Relaxed structures: Fm-3m Ag(100) on R-3m NaErS2(10-14)

4 cells of Ag(100) on 1 of NaErS2(10-14), with [001] along [1-210]; the film is strained by −2.6% and −4.1% in the plane and +4.4% along its normal. The learned potential PET-MAD placed the film on the substrate, for up to three pairs of terminations. DFT then relaxed up to 6 Å on each side of the interface, with the rest of the substrate held and the rest of the film rigid, and the same atoms of each slab alone.

The interface (24 Ag, 7 Er, 7 Na and 14 S atoms), relaxed in r2SCAN+rVV10:
52
Lattice="3.914 0 0 0 7.9543 0 0 0 44.8" pbc="T T F"
S 1.96 6.401 7.199
Na 0.003 4.329 7.326
S 1.958 2.152 7.406
Er 0.001 0.222 7.493
S 0 0.381 10.139
Er 1.957 2.307 10.139
Na 1.956 6.241 10.132
S 3.913 4.182 10.232
S 1.957 2.354 12.907
Na 0 0.251 12.986
Er 0 4.228 12.986
S 1.957 6.102 13.065
S 0 4.28 15.696
Na 1.957 2.177 15.775
Er 1.957 6.154 15.775
S 0 0.073 15.855
S 1.957 6.206 18.486
Er 0 0.125 18.565
S 1.957 1.999 18.644
Na 0 4.103 18.565
S 3.899 0.171 21.271
Er 1.941 2.038 21.368
Na 1.94 6.021 21.364
S 3.896 3.911 21.453
S 1.932 2.104 24.088
Er 3.894 4.023 24.127
Na 3.902 7.937 24.091
S 1.93 5.837 24.229
Ag 1.621 1.504 26.824
Ag 1.621 5.452 26.829
Ag 3.58 3.466 27.081
Ag 3.572 7.459 27.051
Ag 3.573 1.477 29.078
Ag 1.617 3.476 29.11
Ag 3.576 5.466 29.077
Ag 1.614 7.449 29.074
Ag 1.615 1.481 31.215
Ag 3.569 3.47 31.245
Ag 1.617 5.47 31.218
Ag 3.569 7.447 31.237
Ag 3.572 1.484 33.368
Ag 1.615 3.472 33.368
Ag 3.572 5.461 33.368
Ag 1.615 7.45 33.368
Ag 1.607 1.478 35.504
Ag 3.564 3.467 35.504
Ag 1.607 5.455 35.504
Ag 3.564 7.444 35.504
Ag 3.564 1.479 37.611
Ag 1.607 3.467 37.611
Ag 3.564 5.456 37.611
Ag 1.607 7.445 37.611

The slab of R-3m NaErS2(10-14) alone (7 Er, 7 Na and 14 S atoms), relaxed in r2SCAN+rVV10:
28
Lattice="3.914 0 0 0 7.9543 0 0 0 30.24" pbc="T T F"
S 1.96 6.401 6.545
Na 0.003 4.329 6.672
Er 0.001 0.222 6.839
S 1.958 2.152 6.752
S 0 0.381 9.484
Er 1.957 2.307 9.485
Na 1.956 6.241 9.477
S 3.913 4.182 9.577
Na 0 0.251 12.332
S 1.957 2.354 12.252
Er 0 4.228 12.332
S 1.957 6.102 12.411
S 0 4.28 15.042
Na 1.957 2.177 15.121
Er 1.957 6.154 15.121
S 0 0.073 15.2
S 1.957 6.206 17.831
Er 0 0.125 17.91
Na 0 4.103 17.91
S 1.957 1.999 17.989
S 0 0.184 20.628
Er 1.957 2.032 20.721
S 0 3.934 20.728
Na 1.957 6.057 20.741
Er 0 4.084 23.328
S 1.957 2.182 23.431
Na 0 7.937 23.539
S 1.957 5.833 23.634

The strained slab of Fm-3m Ag(100) alone (24 Ag atoms), relaxed in r2SCAN+rVV10:
24
Lattice="3.914 0 0 0 7.9543 0 0 0 24" pbc="T T F"
Ag 1.6 1.464 6.691
Ag 3.557 3.453 6.691
Ag 1.6 5.442 6.691
Ag 3.557 7.43 6.691
Ag 3.557 1.464 8.799
Ag 1.6 3.453 8.799
Ag 3.557 5.441 8.799
Ag 1.6 7.43 8.799
Ag 1.602 1.465 10.934
Ag 3.559 3.454 10.934
Ag 1.602 5.442 10.934
Ag 3.559 7.431 10.934
Ag 3.562 1.466 13.066
Ag 1.605 3.455 13.066
Ag 3.562 5.444 13.066
Ag 1.605 7.432 13.066
Ag 1.597 1.46 15.202
Ag 3.554 3.449 15.202
Ag 1.597 5.438 15.202
Ag 3.554 7.426 15.202
Ag 3.554 1.461 17.309
Ag 1.597 3.45 17.309
Ag 3.554 5.439 17.309
Ag 1.597 7.427 17.309
